Relaxed structures from a DFT study of an O vacancy holding one H in amorphous In-Ga-Zn oxide (In:Ga:Zn = 4:2:3)

They can include metastable forms and reference structures, such as a clean host or a free molecule. Learned potentials proposed many of the starting structures, and made any amorphous part.

A periodic cell (Ga16HIn32O95Zn24, charge -1), relaxed in r2SCAN:
168
Lattice="12.9054 0 0 0 12.9054 0 0 0 12.9054" pbc="T T T"
Zn 9.128 3.587 0.048
O 11.71 11.932 0.045
O 2.14 12.269 0.016
Ga 11.383 5.865 0.072
O 11.239 8.892 0.111
O 9.46 1.76 0.408
O 8.677 10.426 0.35
O 0.231 6.563 0.461
O 2.507 4.272 0.63
In 9.089 8.286 0.718
In 6.459 10.341 0.739
In 11.286 0.963 0.765
O 6.568 1.01 0.938
In 0.332 8.741 0.893
O 5.173 6.184 0.967
O 0.528 1.305 1.072
O 9.974 6.444 1.113
O 7.03 8.299 1.113
Zn 6.189 2.904 1.204
O 3.393 1.835 1.326
O 4.497 11.758 1.35
Ga 3.068 0.025 1.417
O 2.363 8.984 1.419
In 10.694 10.67 1.371
Zn 8.358 0.594 1.505
O 7.83 3.99 1.498
Zn 1.566 2.876 1.563
Zn 3.869 5 1.915
O 9.945 12.467 2.071
O 12.625 10.269 2.248
In 6.328 6.946 2.515
Zn 0.836 6.025 2.603
O 9.692 9.1 2.626
O 6.975 11.176 2.596
O 5.155 3.734 2.654
O 12.013 5.296 2.695
O 2.718 6.152 2.95
Ga 5.376 11.973 2.986
O 11.515 1.711 3.059
Ga 8.405 3.33 3.073
Zn 4.084 2.12 3.215
In 10.163 6.237 3.215
Zn 2.488 8.332 3.181
O 2.357 12.874 3.171
O 8.477 1.48 3.332
O 1.126 3.079 3.434
O 8.12 6.481 3.472
O 0.568 7.777 3.515
In 0.535 0.944 3.556
O 5.381 0.743 3.66
In 8.145 9.839 3.767
In 11.904 3.604 3.862
In 10.165 0.238 3.999
O 9.814 4.154 3.971
O 6.361 8.62 4.002
Ga 12.847 10.542 4.02
O 4.321 10.872 4.03
O 5.435 5.996 4.384
O 12.235 12.251 4.405
Zn 6.912 1.38 4.547
O 7.228 3.456 4.562
Ga 5.453 4.122 4.687
Ga 2.928 11.9 4.671
Zn 3.482 6.297 4.792
O 3.833 3.149 4.852
O 9.066 11.406 4.873
O 3.275 8.249 4.963
O 11.804 9.428 5.046
O 1.553 10.648 5.005
Ga 12.497 7.721 5.052
O 11.009 6.643 5.17
In 7.23 7.08 5.27
In 5.01 9.434 5.409
O 0.98 1.333 5.633
In 1.858 3.396 5.564
Zn 8.826 3.961 5.724
O 12.717 4.024 5.743
O 8.568 8.705 5.812
O 10.506 0.794 5.924
O 3.598 12.807 6.064
O 2.538 5.383 6.174
In 10.191 10.093 6.225
O 7.507 1.121 6.345
O 6.348 10.84 6.399
Zn 7.859 12.106 6.355
O 8.313 5.695 6.456
In 12.36 0.001 6.609
O 5.774 4.127 6.639
In 2.13 9.296 6.561
O 0.655 7.739 6.657
In 9.95 6.805 7.008
O 9.923 3.195 7.089
O 6.224 7.678 7.05
O 3.939 9.997 7.128
Zn 2.403 0.945 7.176
Zn 4.731 11.795 7.344
Ga 9.617 1.388 7.442
O 11.709 11.007 7.39
Zn 6.876 2.602 7.465
Ga 1.69 6.327 7.487
In 11.847 3.852 7.577
O 2.531 2.912 7.73
O 10.551 8.542 7.734
In 7.34 9.424 7.659
O 8.813 10.956 7.712
Zn 4.286 3.68 7.859
In 6.669 5.694 7.947
O 0.875 0.116 8.129
O 10.993 0.527 8.425
O 0.59 5.187 8.427
O 10.866 5.556 8.53
In 12.302 9.245 8.491
O 1.384 9.866 8.537
O 3.497 0.004 8.686
O 2.792 7.177 8.702
O 5.423 2.261 8.839
O 7.756 3.948 8.8
Zn 10.439 11.549 8.92
O 8.155 6.76 9.129
O 6.013 12.2 9.138
O 12.505 2.779 9.249
O 5.169 4.956 9.192
In 7.956 0.406 9.268
In 1.998 11.715 9.402
Ga 4.861 0.697 9.631
Zn 12.431 0.813 9.646
In 1.563 3.407 9.588
Ga 12.306 6.006 9.778
O 6.889 9.452 9.783
O 0.046 7.712 9.863
In 9.257 5.098 9.955
Zn 3.899 6.094 10.002
In 2.055 8.569 10.193
O 11.27 10.055 10.183
O 9.248 12.116 10.341
In 6.481 3.418 10.41
H 10.334 3.539 10.365
Ga 7.36 7.753 10.477
O 3.356 10.401 10.5
Zn 5.322 10.631 10.462
O 0.541 12.369 10.726
O 2.942 4.457 10.754
O 7.253 1.502 10.909
O 0.143 4.721 11.01
O 10.887 6.367 11.141
Zn 10.904 8.363 11.116
O 1.904 1.978 11.237
Ga 11.749 3.298 11.237
O 5.992 6.846 11.242
In 8.442 10.539 11.207
O 4.603 0.945 11.444
O 8.821 8.405 11.426
O 3.025 7.165 11.531
O 12.092 1.557 11.645
O 8.024 4.607 11.611
Zn 12.435 10.877 11.555
O 6.547 11.564 11.849
O 1.075 9.572 11.909
Ga 6.29 0.501 12.135
Ga 0.918 0.664 12.167
In 3.57 2.78 12.181
In 1.73 5.615 12.158
O 5.492 3.623 12.316
Zn 6.455 5.399 12.544
O 4.874 9.504 12.544
Zn 4.71 7.621 12.567
O 11.09 4.057 12.84
In 2.96 10.339 12.757

A periodic cell (Ga16HIn32O95Zn24, charge -1), relaxed in HSE06:
168
Lattice="12.9054 0 0 0 12.9054 0 0 0 12.9054" pbc="T T T"
O 11.685 11.922 0.03
O 2.139 12.269 0.017
Zn 9.142 3.591 0.053
Ga 11.378 5.897 0.052
O 11.228 8.904 0.106
O 9.509 1.767 0.41
O 8.652 10.436 0.351
O 0.227 6.575 0.454
O 2.498 4.277 0.624
In 9.087 8.305 0.73
In 11.311 0.944 0.751
In 6.445 10.325 0.754
O 6.595 1.02 0.926
In 0.315 8.762 0.876
O 0.522 1.31 1.046
O 5.194 6.192 0.985
O 9.995 6.479 1.125
O 7.04 8.299 1.131
Zn 6.201 2.915 1.197
O 3.38 1.839 1.327
Ga 3.047 0.032 1.424
O 2.325 9.008 1.412
In 10.68 10.681 1.368
O 4.488 11.794 1.358
Zn 8.391 0.624 1.501
O 7.856 3.966 1.515
Zn 1.565 2.867 1.572
Zn 3.872 5.01 1.911
O 9.975 12.482 2.081
O 12.598 10.266 2.247
In 6.349 6.946 2.526
Zn 0.824 6.044 2.587
O 9.673 9.148 2.611
O 6.946 11.15 2.605
O 5.159 3.737 2.651
O 12.014 5.277 2.713
O 2.714 6.159 2.943
Ga 5.37 11.99 2.977
O 11.539 1.711 3.102
Ga 8.415 3.316 3.092
Zn 4.098 2.132 3.218
In 10.165 6.199 3.213
Zn 2.47 8.324 3.167
O 2.331 12.877 3.176
O 8.493 1.473 3.346
O 1.135 3.068 3.449
O 8.135 6.493 3.484
O 0.556 7.778 3.512
In 0.538 0.954 3.611
O 5.384 0.749 3.665
In 8.14 9.843 3.771
In 11.921 3.601 3.88
In 10.179 0.234 4.01
O 9.824 4.142 3.979
O 6.368 8.613 4.016
Ga 12.835 10.543 4.014
O 4.317 10.892 4.023
O 5.451 5.995 4.386
O 12.248 12.252 4.426
Zn 6.919 1.381 4.551
O 7.234 3.452 4.57
Ga 5.463 4.128 4.694
Ga 2.913 11.893 4.662
Zn 3.485 6.304 4.783
O 3.835 3.172 4.851
O 3.286 8.257 4.944
O 9.069 11.396 4.868
Ga 12.494 7.729 5.047
O 11.798 9.428 5.038
O 1.551 10.63 4.984
O 11.013 6.645 5.156
In 7.242 7.083 5.281
In 5.003 9.454 5.376
In 1.867 3.405 5.576
O 0.965 1.352 5.665
Zn 8.842 3.965 5.735
O 12.723 4.015 5.755
O 8.562 8.713 5.8
O 10.492 0.749 5.947
O 3.566 12.791 6.064
O 2.532 5.39 6.168
In 10.186 10.078 6.218
O 7.483 1.098 6.35
O 6.34 10.825 6.401
Zn 7.865 12.088 6.356
O 8.334 5.701 6.463
In 2.133 9.294 6.539
O 5.789 4.125 6.646
O 0.675 7.741 6.632
In 12.347 12.89 6.628
In 9.979 6.789 6.995
O 9.948 3.171 7.083
O 6.267 7.648 7.074
O 3.938 9.98 7.098
Zn 2.388 0.942 7.186
Zn 4.713 11.785 7.332
O 11.698 10.992 7.378
Ga 9.627 1.376 7.464
Zn 6.867 2.58 7.468
Ga 1.688 6.332 7.482
In 11.854 3.851 7.582
In 7.329 9.416 7.647
O 2.541 2.919 7.74
O 10.583 8.519 7.703
O 8.81 10.921 7.703
Zn 4.305 3.682 7.873
In 6.69 5.677 7.957
O 0.87 0.088 8.126
O 10.995 0.508 8.444
O 0.588 5.193 8.42
O 10.865 5.548 8.525
In 12.307 9.252 8.482
O 1.39 9.861 8.522
O 2.789 7.171 8.703
O 3.493 12.892 8.695
O 7.766 3.935 8.806
O 5.424 2.258 8.852
Zn 10.418 11.529 8.916
O 6.008 12.208 9.148
O 12.524 2.789 9.239
O 5.19 4.957 9.202
O 8.153 6.734 9.163
In 7.952 0.402 9.281
In 1.994 11.7 9.397
Ga 4.851 0.696 9.633
Zn 12.44 0.824 9.646
In 1.568 3.42 9.582
Ga 12.304 6.017 9.766
O 0.059 7.713 9.826
O 6.881 9.444 9.773
In 9.259 5.086 9.957
Zn 3.893 6.088 9.992
In 2.05 8.562 10.183
O 11.286 10.055 10.163
H 10.348 3.546 10.347
O 9.213 12.08 10.333
In 6.498 3.401 10.411
Zn 5.315 10.641 10.438
Ga 7.357 7.755 10.477
O 3.35 10.386 10.497
O 0.562 12.378 10.725
O 2.932 4.462 10.753
O 7.242 1.483 10.913
O 0.143 4.74 11.002
O 10.89 6.39 11.127
Zn 10.873 8.387 11.113
O 1.918 1.995 11.23
Ga 11.763 3.314 11.242
In 8.393 10.54 11.223
O 5.988 6.868 11.254
O 4.599 0.958 11.442
O 8.801 8.425 11.437
O 3.007 7.161 11.53
Zn 12.439 10.889 11.542
O 12.106 1.573 11.631
O 8.022 4.593 11.604
O 1.071 9.571 11.894
O 6.513 11.551 11.864
Ga 6.271 0.491 12.141
Ga 0.938 0.681 12.153
In 3.568 2.791 12.183
In 1.725 5.615 12.156
O 5.489 3.623 12.302
Zn 6.439 5.405 12.518
Zn 4.694 7.619 12.573
O 4.84 9.502 12.606
O 11.089 4.093 12.82
In 2.938 10.34 12.75

A periodic cell (Ga16In32O96Zn24), relaxed in r2SCAN:
168
Lattice="12.9054 0 0 0 12.9054 0 0 0 12.9054" pbc="T T T"
O 11.203 8.898 0.048
O 9.481 1.636 0.078
O 11.162 4.053 0.082
Ga 11.375 5.884 0.091
O 11.856 11.953 0.081
O 8.636 10.455 0.305
O 0.234 6.561 0.421
O 2.565 4.268 0.577
In 9.031 8.307 0.678
In 6.419 10.42 0.715
O 6.649 1.007 0.823
In 11.329 0.959 0.827
In 0.311 8.73 0.784
O 5.159 6.207 0.93
O 0.574 1.311 1.03
Zn 6.229 2.902 1.129
O 9.936 6.463 1.081
O 6.965 8.348 1.058
Ga 3.165 0.006 1.341
O 3.483 1.821 1.291
O 2.341 8.979 1.344
In 10.678 10.663 1.295
O 4.625 11.794 1.387
Zn 8.362 0.54 1.491
Zn 1.653 2.875 1.508
O 7.95 3.793 1.495
Zn 3.896 4.987 1.896
O 9.982 12.502 1.986
O 12.582 10.179 2.187
In 6.311 6.995 2.478
O 5.228 3.731 2.611
Zn 0.833 6.077 2.611
O 9.673 9.081 2.578
O 7.037 11.213 2.585
O 12.009 5.364 2.703
O 2.723 6.159 2.905
O 11.52 1.707 2.984
Ga 8.436 3.234 3.118
Zn 2.502 8.318 3.103
Ga 5.452 11.988 3.059
O 2.439 12.864 3.094
Zn 4.237 2.065 3.184
In 10.141 6.27 3.185
In 0.605 0.954 3.395
O 8.553 1.382 3.394
O 1.129 3.099 3.354
O 8.09 6.443 3.432
O 0.577 7.833 3.555
O 5.555 0.738 3.804
In 11.924 3.618 3.797
In 8.181 9.882 3.772
O 9.831 4.151 3.935
Ga 12.858 10.43 3.941
In 10.249 0.149 3.982
O 6.391 8.645 3.982
O 4.34 10.891 4.046
O 12.317 12.21 4.198
O 5.442 5.981 4.335
O 7.258 3.333 4.615
Ga 5.486 4.102 4.648
Ga 2.925 11.921 4.638
Zn 7.116 1.259 4.758
O 3.868 3.124 4.783
Zn 3.494 6.304 4.755
O 9.251 11.356 4.781
O 3.288 8.262 4.885
O 1.509 10.716 5.03
Ga 12.468 7.734 5.072
O 10.976 6.663 5.157
In 7.222 7.082 5.227
O 11.854 9.481 5.159
In 5.024 9.428 5.404
O 1.115 1.247 5.472
In 1.89 3.376 5.483
O 12.741 3.953 5.69
Zn 8.854 4.069 5.675
O 10.794 0.732 5.915
O 8.571 8.688 5.857
O 2.547 5.366 6.119
O 3.572 12.764 6.088
In 10.128 10.195 6.274
In 12.627 12.673 6.306
O 8.302 5.731 6.442
O 6.371 10.8 6.417
In 2.104 9.252 6.488
O 5.781 4.146 6.597
O 0.663 7.696 6.637
O 7.843 1.108 6.732
O 9.936 3.204 6.975
In 9.928 6.862 7.003
O 6.172 7.648 6.995
O 3.904 9.903 7.12
Zn 2.42 0.984 7.169
Ga 9.721 1.405 7.201
Zn 4.592 11.694 7.338
Ga 1.696 6.289 7.449
Zn 6.935 2.707 7.474
In 11.853 3.87 7.529
O 11.599 11.174 7.48
Zn 7.341 12.225 7.494
In 7.335 9.337 7.629
O 2.541 2.924 7.663
O 10.546 8.602 7.708
Zn 4.297 3.675 7.818
In 6.645 5.715 7.925
O 8.755 10.934 7.904
O 0.81 0.077 8.014
O 0.578 5.172 8.399
O 10.845 5.558 8.495
In 12.267 9.309 8.481
O 1.347 9.877 8.464
O 5.479 2.253 8.746
O 2.792 7.14 8.67
O 3.378 0.126 8.752
O 10.386 0.781 8.8
O 7.764 3.977 8.767
O 5.883 12.096 8.881
Zn 10.305 11.603 9
O 12.58 2.674 9.06
O 8.133 6.786 9.095
O 5.169 4.927 9.168
Zn 12.395 0.781 9.375
In 1.966 11.707 9.368
Ga 4.933 0.674 9.491
In 1.559 3.379 9.54
Ga 12.287 5.995 9.738
O 0.011 7.707 9.812
O 6.865 9.452 9.76
In 9.242 5.092 9.946
Zn 3.918 6.094 9.987
In 2.018 8.535 10.114
O 11.216 10.026 10.163
In 6.495 3.399 10.37
O 3.317 10.371 10.416
Zn 5.277 10.567 10.415
O 10.157 3.29 10.501
Ga 7.324 7.749 10.458
O 0.452 12.393 10.614
O 2.936 4.436 10.704
O 9.521 12.122 10.703
In 9.526 1.27 10.829
O 7.433 1.524 10.795
O 0.138 4.674 10.96
O 10.888 6.324 11.136
Zn 10.852 8.328 11.075
In 8.371 10.561 11.136
O 1.856 1.977 11.249
O 5.892 6.885 11.159
O 4.742 1.013 11.303
Ga 11.789 3.32 11.363
O 8.782 8.412 11.394
O 2.991 7.17 11.502
Zn 12.347 10.894 11.492
O 12 1.516 11.62
O 7.958 4.681 11.621
O 6.521 11.579 11.732
O 1.031 9.588 11.818
Ga 6.405 0.529 11.99
Ga 0.872 0.614 12.11
In 3.584 2.752 12.108
In 1.734 5.592 12.121
O 5.494 3.612 12.27
Zn 6.365 5.436 12.457
Zn 4.67 7.666 12.549
O 4.847 9.555 12.484
In 2.901 10.31 12.653
O 2.215 12.286 12.829
Zn 9.181 3.647 12.899

A periodic cell (Ga16HIn32O95Zn24, charge +1), relaxed in r2SCAN:
168
Lattice="12.9054 0 0 0 12.9054 0 0 0 12.9054" pbc="T T T"
Zn 9.229 3.6 0.031
O 11.213 9.021 0.036
O 11.968 12.104 0.066
O 2.168 12.246 0.064
O 9.354 1.601 0.186
O 8.631 10.513 0.333
O 0.235 6.548 0.435
O 2.543 4.28 0.625
In 9.069 8.339 0.685
In 6.384 10.425 0.735
O 6.568 1.006 0.899
O 5.176 6.216 0.933
In 0.289 8.693 0.878
In 11.194 1.042 0.97
O 10.032 6.479 1.014
Zn 6.276 2.922 1.142
O 6.998 8.388 1.069
O 0.406 1.301 1.189
O 3.361 1.8 1.318
O 2.353 8.91 1.343
In 10.716 10.717 1.31
O 4.548 11.696 1.443
Zn 1.56 2.873 1.52
O 7.97 3.901 1.469
Ga 3.139 12.876 1.461
Zn 8.252 0.404 1.574
Zn 3.916 5.012 1.914
O 9.98 12.489 2.075
O 12.637 10.287 2.178
Zn 0.826 6 2.535
In 6.322 7.007 2.463
O 5.227 3.732 2.586
O 12.017 5.226 2.621
O 9.711 9.156 2.566
O 7.025 11.266 2.601
O 2.706 6.12 2.923
O 11.433 1.734 3.129
Ga 8.449 3.279 3.08
In 10.181 6.201 3.112
Zn 2.489 8.26 3.097
Ga 5.396 11.949 3.098
Zn 4.162 2.138 3.153
O 2.404 12.86 3.204
O 8.5 1.421 3.308
O 1.118 3.07 3.397
O 8.142 6.497 3.363
O 0.522 7.792 3.401
In 0.544 0.946 3.472
O 5.38 0.738 3.74
In 8.166 9.855 3.736
In 11.913 3.628 3.913
O 6.379 8.63 3.942
Ga 12.856 10.517 3.95
O 9.826 4.161 3.953
In 10.139 0.229 4.099
O 4.347 10.921 4.197
O 12.21 12.242 4.284
O 5.471 5.984 4.352
O 7.271 3.408 4.541
Zn 6.95 1.349 4.575
Ga 5.518 4.116 4.669
O 3.891 3.164 4.791
Zn 3.514 6.298 4.754
Ga 2.912 11.937 4.763
O 3.249 8.246 4.867
O 9.075 11.406 4.884
Ga 12.502 7.736 4.979
O 11.827 9.457 5.041
O 11.047 6.612 5.074
O 1.486 10.725 5.055
In 7.303 7.07 5.19
In 5.028 9.302 5.412
O 1.062 1.231 5.537
In 1.911 3.425 5.464
Zn 8.841 3.987 5.71
O 8.579 8.714 5.746
O 12.775 3.942 5.764
O 10.578 0.643 6.11
O 2.55 5.396 6.115
In 10.178 10.078 6.22
O 7.68 1.036 6.312
O 8.35 5.714 6.429
O 6.371 10.738 6.412
Zn 7.838 12.031 6.43
O 3.47 12.633 6.356
In 12.496 12.729 6.391
In 2.117 9.275 6.514
O 5.894 4.047 6.622
O 0.658 7.73 6.568
In 10.06 6.726 6.94
O 6.204 7.651 6.924
O 10.054 3.209 6.96
O 3.959 9.781 7.14
Zn 2.323 1.005 7.172
Zn 4.761 11.55 7.319
Ga 9.569 1.474 7.428
Ga 1.645 6.299 7.418
O 11.591 11.108 7.44
Zn 6.982 2.484 7.55
O 2.569 2.96 7.55
In 11.935 3.826 7.63
O 10.608 8.492 7.643
In 7.369 9.306 7.661
Zn 4.35 3.666 7.767
O 8.791 10.881 7.763
In 6.663 5.709 7.891
O 0.731 0.115 8.075
O 0.504 5.223 8.356
H 8.305 1.694 8.465
In 12.287 9.302 8.451
O 1.36 9.947 8.465
O 10.805 5.487 8.585
O 2.719 7.145 8.665
O 5.471 2.253 8.818
O 10.505 0.794 8.941
O 7.823 4.13 8.876
Zn 10.27 11.579 8.933
O 8.065 6.976 9.033
O 5.147 4.956 9.121
O 5.19 12.054 9.111
O 2.845 0.896 9.32
O 12.642 2.75 9.346
In 1.977 11.818 9.392
Zn 12.357 0.753 9.535
In 1.829 2.874 9.542
Ga 4.658 0.801 9.597
Ga 12.326 6.011 9.737
O 0.002 7.741 9.811
O 6.801 9.526 9.784
Zn 3.803 6.009 9.89
In 9.178 5.405 9.986
In 1.99 8.568 10.123
O 11.234 10.036 10.118
In 6.522 3.421 10.379
Ga 7.267 7.837 10.472
O 3.176 10.42 10.486
Zn 5.162 10.622 10.492
O 9.469 12.006 10.64
O 2.948 4.21 10.701
O 0.457 12.387 10.706
O 7.475 1.575 10.928
In 9.526 1.09 10.955
O 0.161 4.864 11.057
O 10.847 6.393 11.1
Zn 10.84 8.386 11.063
O 5.989 6.834 11.227
In 8.261 10.558 11.181
O 4.677 1.122 11.437
Ga 12.426 3.126 11.432
O 3.036 7.11 11.431
O 8.765 8.433 11.406
O 11.564 1.503 11.527
Zn 12.339 10.82 11.506
O 8.121 4.638 11.626
O 1.281 2.172 11.689
O 6.465 11.638 11.802
O 0.991 9.54 11.892
Ga 6.36 0.583 12.05
In 1.782 5.601 12.122
In 3.561 2.786 12.242
O 5.542 3.654 12.286
Ga 0.666 0.337 12.394
O 4.832 9.543 12.443
Zn 6.467 5.413 12.507
Zn 4.694 7.637 12.507
O 11.181 3.973 12.69
In 2.865 10.277 12.711
Ga 11.423 5.813 12.882

A periodic cell (Ga16HIn32O95Zn24, charge +1), relaxed in HSE06:
168
Lattice="12.9054 0 0 0 12.9054 0 0 0 12.9054" pbc="T T T"
Zn 9.247 3.595 0.036
O 11.208 9.047 0.031
O 11.96 12.12 0.058
O 2.166 12.237 0.07
O 9.395 1.596 0.185
O 8.614 10.525 0.336
O 0.23 6.554 0.428
O 2.544 4.281 0.612
In 9.065 8.36 0.697
In 6.371 10.421 0.748
O 6.59 1.02 0.893
In 0.276 8.704 0.863
In 11.211 1.032 0.982
O 5.199 6.229 0.953
O 10.052 6.514 1.033
Zn 6.293 2.938 1.143
O 7.004 8.396 1.089
O 0.403 1.298 1.186
O 3.362 1.8 1.31
O 2.322 8.931 1.335
In 10.707 10.725 1.312
O 4.557 11.729 1.45
Zn 1.572 2.862 1.525
O 8.001 3.88 1.488
Ga 3.134 12.879 1.462
Zn 8.283 0.447 1.565
Zn 3.923 5.025 1.91
O 9.998 12.496 2.08
O 12.616 10.281 2.173
Zn 0.813 6.015 2.526
In 6.345 7.01 2.477
O 5.229 3.733 2.583
O 12.015 5.212 2.641
O 9.695 9.194 2.553
O 7.001 11.232 2.615
O 2.701 6.123 2.916
O 11.45 1.73 3.138
Ga 8.462 3.27 3.102
In 10.182 6.174 3.119
Zn 2.471 8.252 3.083
Ga 5.398 11.966 3.097
Zn 4.183 2.142 3.159
O 2.397 12.869 3.203
O 8.519 1.418 3.326
O 1.127 3.056 3.405
O 8.156 6.508 3.382
O 0.509 7.791 3.395
In 0.549 0.95 3.491
In 8.164 9.855 3.742
O 5.398 0.744 3.753
In 11.927 3.617 3.919
Ga 12.846 10.52 3.941
O 9.84 4.151 3.964
O 6.381 8.618 3.955
In 10.153 0.221 4.101
O 4.344 10.939 4.187
O 12.221 12.245 4.294
O 5.485 5.979 4.361
O 7.278 3.407 4.55
Zn 6.97 1.353 4.591
Ga 5.527 4.121 4.685
Zn 3.514 6.303 4.747
O 3.894 3.181 4.792
O 3.26 8.252 4.847
Ga 2.902 11.932 4.753
O 9.085 11.404 4.879
Ga 12.495 7.744 4.972
O 11.817 9.459 5.022
O 1.492 10.702 5.022
O 11.047 6.616 5.074
In 7.312 7.077 5.206
In 5.018 9.324 5.377
O 1.051 1.225 5.547
In 1.921 3.426 5.475
Zn 8.857 4.001 5.722
O 8.562 8.738 5.723
O 12.784 3.914 5.764
O 10.58 0.652 6.101
O 2.54 5.397 6.108
In 10.174 10.059 6.208
O 7.686 1.019 6.332
O 8.367 5.729 6.44
O 6.357 10.735 6.408
Zn 7.848 12.009 6.419
O 3.447 12.613 6.353
In 12.477 12.735 6.401
O 0.679 7.74 6.535
In 2.116 9.281 6.491
O 5.91 4.039 6.635
In 10.089 6.702 6.949
O 10.074 3.21 6.968
O 6.242 7.63 6.954
O 3.958 9.761 7.109
Zn 2.306 0.993 7.168
Zn 4.745 11.537 7.317
Ga 9.579 1.48 7.429
Ga 1.638 6.309 7.403
O 11.582 11.097 7.416
Zn 6.97 2.456 7.561
O 2.579 2.949 7.561
In 11.949 3.83 7.627
O 10.639 8.473 7.605
In 7.344 9.313 7.651
O 8.787 10.845 7.749
Zn 4.365 3.664 7.785
In 6.681 5.697 7.908
O 0.718 0.1 8.077
O 0.462 5.266 8.319
In 12.281 9.316 8.447
O 1.355 9.943 8.449
H 8.323 1.714 8.483
O 10.791 5.478 8.599
O 2.701 7.136 8.669
O 5.473 2.244 8.844
O 10.498 0.761 8.928
O 7.825 4.131 8.898
Zn 10.247 11.565 8.92
O 5.156 4.963 9.126
O 8.069 6.955 9.069
O 5.169 12.05 9.112
O 2.837 0.869 9.325
O 12.67 2.758 9.319
In 1.95 11.804 9.393
Zn 12.348 0.768 9.543
Ga 4.648 0.792 9.607
In 1.843 2.827 9.552
Ga 12.318 6.025 9.728
O 12.901 7.753 9.79
O 6.801 9.527 9.781
Zn 3.79 5.998 9.88
In 9.177 5.401 9.998
In 1.977 8.558 10.111
O 11.234 10.044 10.103
In 6.546 3.401 10.386
Ga 7.271 7.846 10.474
O 3.155 10.406 10.478
Zn 5.148 10.62 10.493
O 9.426 11.995 10.622
O 2.941 4.176 10.7
O 0.456 12.389 10.712
O 7.49 1.567 10.947
In 9.529 1.065 10.951
O 0.162 4.872 11.035
O 10.845 6.407 11.098
Zn 10.817 8.405 11.065
O 5.993 6.859 11.242
In 8.233 10.564 11.199
O 4.68 1.135 11.44
Ga 12.427 3.135 11.422
O 3.017 7.093 11.429
O 8.752 8.454 11.422
O 11.541 1.53 11.474
Zn 12.334 10.823 11.503
O 8.134 4.632 11.632
O 1.259 2.167 11.686
O 6.446 11.634 11.815
O 0.982 9.533 11.879
Ga 6.356 0.58 12.056
In 1.77 5.589 12.115
In 3.581 2.801 12.25
O 5.556 3.658 12.276
Ga 0.672 0.336 12.395
Zn 6.464 5.425 12.49
Zn 4.684 7.638 12.509
O 4.808 9.551 12.469
O 11.194 3.994 12.68
In 2.841 10.271 12.697
Ga 11.415 5.832 12.874
